Relaxed structures: Pm-3m Ti3AlN(100) on P63/mmc CaIn2P2(0001)

5 cells of Ti3AlN(100) on 6 of CaIn2P2(0001), with [010] along [11-20]; the film is strained by +2.1% and −1.8% in the plane and +0.1% along its normal. The learned potential PET-MAD placed the film on the substrate, for up to three pairs of terminations. DFT then relaxed up to 6 Å on each side of the interface, with the rest of the substrate held and the rest of the film rigid, and the same atoms of each slab alone.

The interface (15 Al, 18 Ca, 36 In, 15 N, 36 P and 45 Ti atoms), relaxed in r2SCAN+rVV10:
165
Lattice="4.0356 0 0 0 20.9696 0 0 0 50.4" pbc="T T F"
In 2.017 1.164 7.059
In 0 4.659 7.059
In 2.017 8.154 7.059
In 0 11.649 7.059
In 2.017 15.144 7.059
In 0 18.639 7.059
P 0.001 2.332 8.315
P 2.019 5.827 8.315
P 0.001 9.322 8.315
P 2.019 12.817 8.315
P 0.001 16.312 8.315
P 2.019 19.807 8.315
Ca 0.002 0.003 10.043
Ca 2.019 3.498 10.043
Ca 0.002 6.993 10.043
Ca 2.019 10.488 10.043
Ca 0.002 13.982 10.043
Ca 2.019 17.477 10.043
P 2.018 1.165 11.861
P 0 4.66 11.861
P 2.018 8.155 11.861
P 0 11.65 11.861
P 2.018 15.145 11.861
P 0 18.64 11.861
In 0 2.33 13.037
In 2.018 5.825 13.037
In 0 9.32 13.037
In 2.018 12.815 13.037
In 0 16.31 13.037
In 2.018 19.805 13.037
In 0 2.33 15.817
In 2.018 5.825 15.817
In 0 9.32 15.817
In 2.018 12.815 15.817
In 0 16.31 15.817
In 2.018 19.805 15.817
P 2.018 1.165 16.994
P 0 4.66 16.994
P 2.018 8.155 16.994
P 0 11.65 16.994
P 2.018 15.145 16.994
P 0 18.64 16.994
Ca 0 0 18.783
Ca 2.018 3.495 18.783
Ca 0 6.99 18.783
Ca 2.018 10.485 18.783
Ca 0 13.98 18.783
Ca 2.018 17.475 18.783
P 0 2.33 20.572
P 2.018 5.825 20.572
P 0 9.32 20.572
P 2.018 12.815 20.572
P 0 16.31 20.572
P 2.018 19.805 20.572
In 2.018 1.165 21.748
In 0 4.66 21.748
In 2.018 8.155 21.748
In 0 11.65 21.748
In 2.018 15.145 21.748
In 0 18.64 21.748
In 2.018 1.165 24.528
In 0 4.66 24.528
In 2.018 8.155 24.528
In 0 11.65 24.528
In 2.018 15.145 24.528
In 0 18.64 24.528
P 0 2.33 25.705
P 2.018 5.825 25.705
P 0 9.32 25.705
P 2.018 12.815 25.705
P 0 16.31 25.705
P 2.018 19.805 25.705
Ca 2.018 10.492 27.446
Ca 2.018 17.468 27.445
Ca 2.018 3.489 27.51
Ca 0 14.006 27.462
Ca 0 7.016 27.556
Ca 0 20.946 27.577
P 0 11.659 29.053
P 0 4.693 29.199
P 2.018 15.18 29.185
P 0 18.579 29.206
P 2.017 8.229 29.537
P 2.018 1.065 29.553
In 2.018 12.799 30.317
In 0 2.429 30.517
In 4.035 9.552 30.544
In 0 16.248 30.472
In 2.018 5.834 30.562
In 2.018 19.529 30.59
Ti 2.017 8.655 32.856
Ti 2.017 0.297 32.982
Ti 2.017 17.244 32.997
Ti 2.017 4.543 33.092
Al 4.035 6.546 33.072
Al 4.035 10.836 33.062
Ti 2.017 12.981 33.089
Al 4.035 15.081 33.099
Al 4.035 19.288 33.095
Al 4.035 2.464 33.205
N 2.017 0.362 35.014
N 2.017 8.706 34.952
Ti 4.035 8.747 34.999
N 2.017 17.173 35.005
Ti 4.035 0.372 35.092
Ti 4.035 4.526 35.146
N 2.017 4.57 35.06
Ti 2.017 6.653 35.098
Ti 2.017 10.81 35.051
N 2.017 12.931 35.064
Ti 4.035 12.916 35.061
Ti 2.017 15.047 35.107
Ti 4.035 17.153 35.077
Ti 2.017 19.259 35.136
Ti 2.017 2.451 35.176
Ti 2.017 0.364 37.094
Al 4.035 2.454 37.12
Ti 2.017 4.561 37.11
Al 4.035 6.664 37.096
Ti 2.017 8.775 37.065
Al 4.034 10.823 37.075
Ti 2.017 12.901 37.095
Al 4.034 15.033 37.089
Ti 2.017 17.108 37.084
Al 4.035 19.235 37.103
N 2.015 0.358 39.141
Ti 4.032 0.353 39.143
Ti 2.019 2.454 39.145
Ti 4.032 4.547 39.143
N 2.015 4.552 39.141
Ti 2.019 6.648 39.145
N 2.015 8.745 39.141
Ti 4.032 8.741 39.143
Ti 2.019 10.842 39.145
N 2.015 12.939 39.141
Ti 4.032 12.935 39.143
Ti 2.019 15.036 39.145
N 2.015 17.133 39.141
Ti 4.032 17.128 39.143
Ti 2.019 19.23 39.145
Ti 2.017 0.358 41.192
Al 0.001 2.455 41.2
Ti 2.017 4.552 41.192
Al 0.001 6.649 41.2
Ti 2.017 8.746 41.192
Al 0.001 10.842 41.2
Ti 2.017 12.94 41.192
Al 0.001 15.036 41.2
Ti 2.017 17.134 41.192
Al 0.001 19.23 41.2
Ti 4.034 0.358 43.057
Ti 2.017 2.452 43.059
Ti 4.034 4.551 43.057
Ti 2.017 6.646 43.059
Ti 4.034 8.745 43.057
Ti 2.017 10.84 43.059
Ti 4.034 12.939 43.057
Ti 2.017 15.034 43.059
Ti 4.034 17.133 43.057
Ti 2.017 19.228 43.059
N 2.018 0.355 43.391
N 2.018 4.549 43.391
N 2.018 8.743 43.391
N 2.018 12.937 43.391
N 2.018 17.131 43.391

The strained slab of Pm-3m Ti3AlN(100) alone (15 Al, 15 N and 45 Ti atoms), relaxed in r2SCAN+rVV10:
75
Lattice="4.0356 0 0 0 20.9696 0 0 0 24" pbc="T T F"
Ti 2.016 0.348 6.83
Ti 2.016 4.542 6.83
Ti 2.016 8.736 6.83
Ti 2.016 12.93 6.83
Ti 2.016 17.124 6.83
Al 4.034 2.446 6.867
Al 4.034 6.64 6.867
Al 4.034 10.834 6.867
Al 4.034 15.027 6.867
Al 4.034 19.221 6.867
N 2.015 0.349 8.82
N 2.015 4.543 8.82
N 2.015 8.737 8.82
N 2.015 12.931 8.82
N 2.015 17.125 8.82
Ti 4.033 0.349 8.872
Ti 2.016 2.446 8.914
Ti 4.033 4.543 8.872
Ti 2.016 6.64 8.914
Ti 4.033 8.736 8.872
Ti 2.016 10.834 8.914
Ti 4.033 12.93 8.872
Ti 2.016 15.027 8.914
Ti 4.033 17.124 8.872
Ti 2.016 19.221 8.914
Ti 2.016 0.349 10.877
Al 4.033 2.446 10.89
Ti 2.016 4.543 10.877
Al 4.033 6.64 10.89
Ti 2.016 8.736 10.877
Al 4.033 10.834 10.89
Ti 2.016 12.93 10.877
Al 4.033 15.028 10.89
Ti 2.016 17.124 10.877
Al 4.033 19.222 10.89
Ti 4.03 0.347 12.927
N 2.013 0.352 12.924
Ti 2.018 2.448 12.928
N 2.013 4.545 12.924
Ti 4.03 4.541 12.927
Ti 2.018 6.642 12.928
N 2.013 8.739 12.924
Ti 4.03 8.735 12.927
Ti 2.018 10.836 12.928
N 2.013 12.933 12.924
Ti 4.03 12.928 12.927
Ti 2.018 15.03 12.928
N 2.013 17.127 12.924
Ti 4.03 17.122 12.927
Ti 2.018 19.224 12.928
Ti 2.016 0.352 14.975
Al 4.035 2.449 14.984
Ti 2.016 4.546 14.975
Al 4.035 6.643 14.984
Ti 2.016 8.74 14.975
Al 4.035 10.836 14.984
Ti 2.016 12.934 14.975
Al 4.035 15.03 14.984
Ti 2.016 17.128 14.975
Al 4.035 19.224 14.984
Ti 4.033 0.351 16.84
Ti 2.016 2.446 16.842
Ti 4.033 4.545 16.84
Ti 2.016 6.64 16.842
Ti 4.033 8.739 16.84
Ti 2.016 10.834 16.842
Ti 4.033 12.933 16.84
Ti 2.016 15.028 16.842
Ti 4.033 17.127 16.84
Ti 2.016 19.222 16.842
N 2.017 0.349 17.175
N 2.017 4.543 17.175
N 2.017 8.737 17.175
N 2.017 12.931 17.175
N 2.017 17.125 17.175

The interface (15 Al, 18 Ca, 36 In, 15 N, 36 P and 45 Ti atoms), relaxed in r2SCAN+rVV10:
165
Lattice="4.0356 0 0 0 20.9696 0 0 0 50.4" pbc="T T F"
In 2.017 1.164 7.084
In 0 4.659 7.084
In 2.017 8.154 7.084
In 0 11.649 7.084
In 2.017 15.144 7.084
In 0 18.639 7.084
P 0.001 2.332 8.341
P 2.019 5.827 8.341
P 0.001 9.322 8.341
P 2.019 12.817 8.341
P 0.001 16.312 8.341
P 2.019 19.807 8.341
Ca 0.002 0.003 10.069
Ca 2.019 3.498 10.069
Ca 0.002 6.993 10.069
Ca 2.019 10.488 10.069
Ca 0.002 13.982 10.069
Ca 2.019 17.477 10.069
P 2.018 1.165 11.886
P 0 4.66 11.886
P 2.018 8.155 11.886
P 0 11.65 11.886
P 2.018 15.145 11.886
P 0 18.64 11.886
In 0 2.33 13.063
In 2.018 5.825 13.063
In 0 9.32 13.063
In 2.018 12.815 13.063
In 0 16.31 13.063
In 2.018 19.805 13.063
In 0 2.33 15.842
In 2.018 5.825 15.842
In 0 9.32 15.842
In 2.018 12.815 15.842
In 0 16.31 15.842
In 2.018 19.805 15.842
P 2.018 1.165 17.019
P 0 4.66 17.019
P 2.018 8.155 17.019
P 0 11.65 17.019
P 2.018 15.145 17.019
P 0 18.64 17.019
Ca 0 0 18.808
Ca 2.018 3.495 18.808
Ca 0 6.99 18.808
Ca 2.018 10.485 18.808
Ca 0 13.98 18.808
Ca 2.018 17.475 18.808
P 0 2.33 20.597
P 2.018 5.825 20.597
P 0 9.32 20.597
P 2.018 12.815 20.597
P 0 16.31 20.597
P 2.018 19.805 20.597
In 2.018 1.165 21.774
In 0 4.66 21.774
In 2.018 8.155 21.774
In 0 11.65 21.774
In 2.018 15.145 21.774
In 0 18.64 21.774
In 2.018 1.165 24.553
In 0 4.66 24.553
In 2.018 8.155 24.553
In 0 11.65 24.553
In 2.018 15.145 24.553
In 0 18.64 24.553
P 0 2.33 25.73
P 2.018 5.825 25.73
P 0 9.32 25.73
P 2.018 12.815 25.73
P 0 16.31 25.73
P 2.018 19.805 25.73
Ca 1.981 3.484 27.42
Ca 0.045 0.015 27.523
Ca 0.048 7.001 27.463
Ca 1.983 10.459 27.575
Ca 0.03 13.972 27.587
Ca 1.999 17.502 27.588
P 3.954 4.675 29.028
P 2.111 1.244 29.233
P 2.171 8.064 29.305
P 2.132 15.149 29.396
P 3.975 18.729 29.406
P 3.893 11.539 29.477
In 0.124 2.49 30.387
In 1.93 5.627 30.37
In 0.176 9.059 30.589
In 1.805 12.785 30.581
In 0.212 16.407 30.594
In 1.892 20.026 30.579
Ti 3.085 4.026 32.865
Ti 1.12 14.535 33.043
N 3.14 14.516 33.049
Ti 0.963 1.93 33.103
N 2.942 1.894 33.089
Ti 1.144 6.119 33.092
N 3.192 6.157 33.071
Ti 0.998 10.328 33.135
N 2.984 10.393 33.05
Ti 3.112 12.45 33.128
N 3.113 18.639 33.098
Ti 1.066 18.701 33.133
Ti 3.09 16.575 33.231
Ti 3.085 8.272 33.313
Ti 3.038 20.764 33.313
Al 1.055 4.027 35.073
Al 1.067 12.436 35.133
Ti 3.053 2.097 35.187
Ti 3.096 5.952 35.175
Al 1.067 8.233 35.158
Ti 3.088 10.385 35.187
Ti 3.079 14.465 35.187
Al 1.074 16.573 35.164
Ti 3.077 18.674 35.212
Al 1.037 20.79 35.171
Ti 3.087 8.209 37.134
N 3.077 1.93 37.234
Ti 1.06 1.966 37.205
Ti 1.056 6.088 37.203
N 3.074 6.122 37.226
Ti 1.074 10.317 37.215
N 3.092 10.309 37.238
Ti 3.079 12.41 37.23
Ti 1.062 14.497 37.233
N 3.082 14.502 37.243
Ti 3.084 16.596 37.198
Ti 1.058 18.702 37.224
Ti 3.067 20.81 37.153
Ti 3.078 4.026 37.287
N 3.074 18.702 37.251
Ti 3.079 1.925 39.277
Al 1.062 4.023 39.256
Ti 3.079 6.119 39.277
Al 1.062 8.216 39.256
Ti 3.079 10.313 39.277
Al 1.062 12.41 39.256
Ti 3.079 14.507 39.277
Al 1.062 16.604 39.256
Ti 3.079 18.701 39.277
Al 1.062 20.798 39.256
Ti 1.058 1.924 41.33
N 3.078 1.926 41.327
Ti 3.079 4.022 41.3
Ti 1.058 6.118 41.33
N 3.078 6.12 41.327
Ti 3.079 8.216 41.3
Ti 1.058 10.312 41.33
N 3.078 10.313 41.327
Ti 3.079 12.41 41.3
Ti 1.058 14.506 41.33
N 3.078 14.507 41.327
Ti 3.079 16.604 41.3
Ti 1.058 18.7 41.33
N 3.078 18.701 41.327
Ti 3.079 20.798 41.3
Ti 3.075 1.927 43.333
Al 1.061 4.025 43.271
Ti 3.075 6.121 43.333
Al 1.061 8.219 43.271
Ti 3.075 10.315 43.333
Al 1.061 12.413 43.271
Ti 3.075 14.509 43.333
Al 1.061 16.607 43.271
Ti 3.075 18.703 43.333
Al 1.061 20.8 43.271

The strained slab of Pm-3m Ti3AlN(100) alone (15 Al, 15 N and 45 Ti atoms), relaxed in r2SCAN+rVV10:
75
Lattice="4.0356 0 0 0 20.9696 0 0 0 24" pbc="T T F"
N 3.096 1.916 6.821
N 3.096 6.11 6.821
N 3.096 10.304 6.821
N 3.096 14.498 6.821
N 3.096 18.691 6.821
Ti 1.078 1.916 7.116
Ti 3.096 4.013 7.146
Ti 1.078 6.11 7.116
Ti 3.096 8.207 7.146
Ti 1.078 10.304 7.116
Ti 3.096 12.401 7.146
Ti 1.078 14.498 7.116
Ti 3.096 16.595 7.146
Ti 1.078 18.692 7.116
Ti 3.096 20.788 7.146
Ti 3.096 1.916 9.024
Al 1.078 4.013 9
Ti 3.096 6.11 9.024
Al 1.078 8.207 9
Ti 3.096 10.304 9.024
Al 1.078 12.401 9
Ti 3.096 14.498 9.024
Al 1.078 16.595 9
Ti 3.096 18.692 9.024
Al 1.078 20.789 9
Ti 1.077 1.916 11.07
N 3.095 1.916 11.068
Ti 3.097 4.013 11.077
Ti 1.077 6.11 11.07
N 3.095 6.11 11.068
Ti 3.097 8.207 11.077
Ti 1.077 10.304 11.07
N 3.095 10.304 11.068
Ti 3.097 12.401 11.077
Ti 1.077 14.498 11.07
N 3.095 14.498 11.068
Ti 3.097 16.595 11.077
Ti 1.077 18.692 11.07
N 3.095 18.692 11.068
Ti 3.097 20.788 11.077
Ti 3.096 1.915 13.118
Al 1.079 4.012 13.097
Ti 3.096 6.109 13.118
Al 1.079 8.206 13.097
Ti 3.096 10.303 13.118
Al 1.079 12.4 13.097
Ti 3.096 14.496 13.118
Al 1.079 16.594 13.097
Ti 3.096 18.691 13.118
Al 1.079 20.788 13.097
Ti 3.096 4.012 15.141
Ti 3.096 8.206 15.141
Ti 3.096 12.4 15.141
Ti 3.096 16.594 15.141
Ti 3.096 20.788 15.141
Ti 1.075 1.914 15.171
N 3.095 1.915 15.168
Ti 1.075 6.108 15.171
N 3.095 6.109 15.168
Ti 1.075 10.302 15.171
N 3.095 10.303 15.168
Ti 1.075 14.495 15.171
N 3.095 14.497 15.168
Ti 1.075 18.689 15.171
N 3.095 18.691 15.168
Al 1.078 4.014 17.112
Al 1.078 8.208 17.112
Al 1.078 12.402 17.112
Al 1.078 16.596 17.112
Al 1.078 20.79 17.112
Ti 3.092 1.917 17.174
Ti 3.092 6.111 17.174
Ti 3.092 10.305 17.174
Ti 3.092 14.499 17.174
Ti 3.092 18.693 17.174
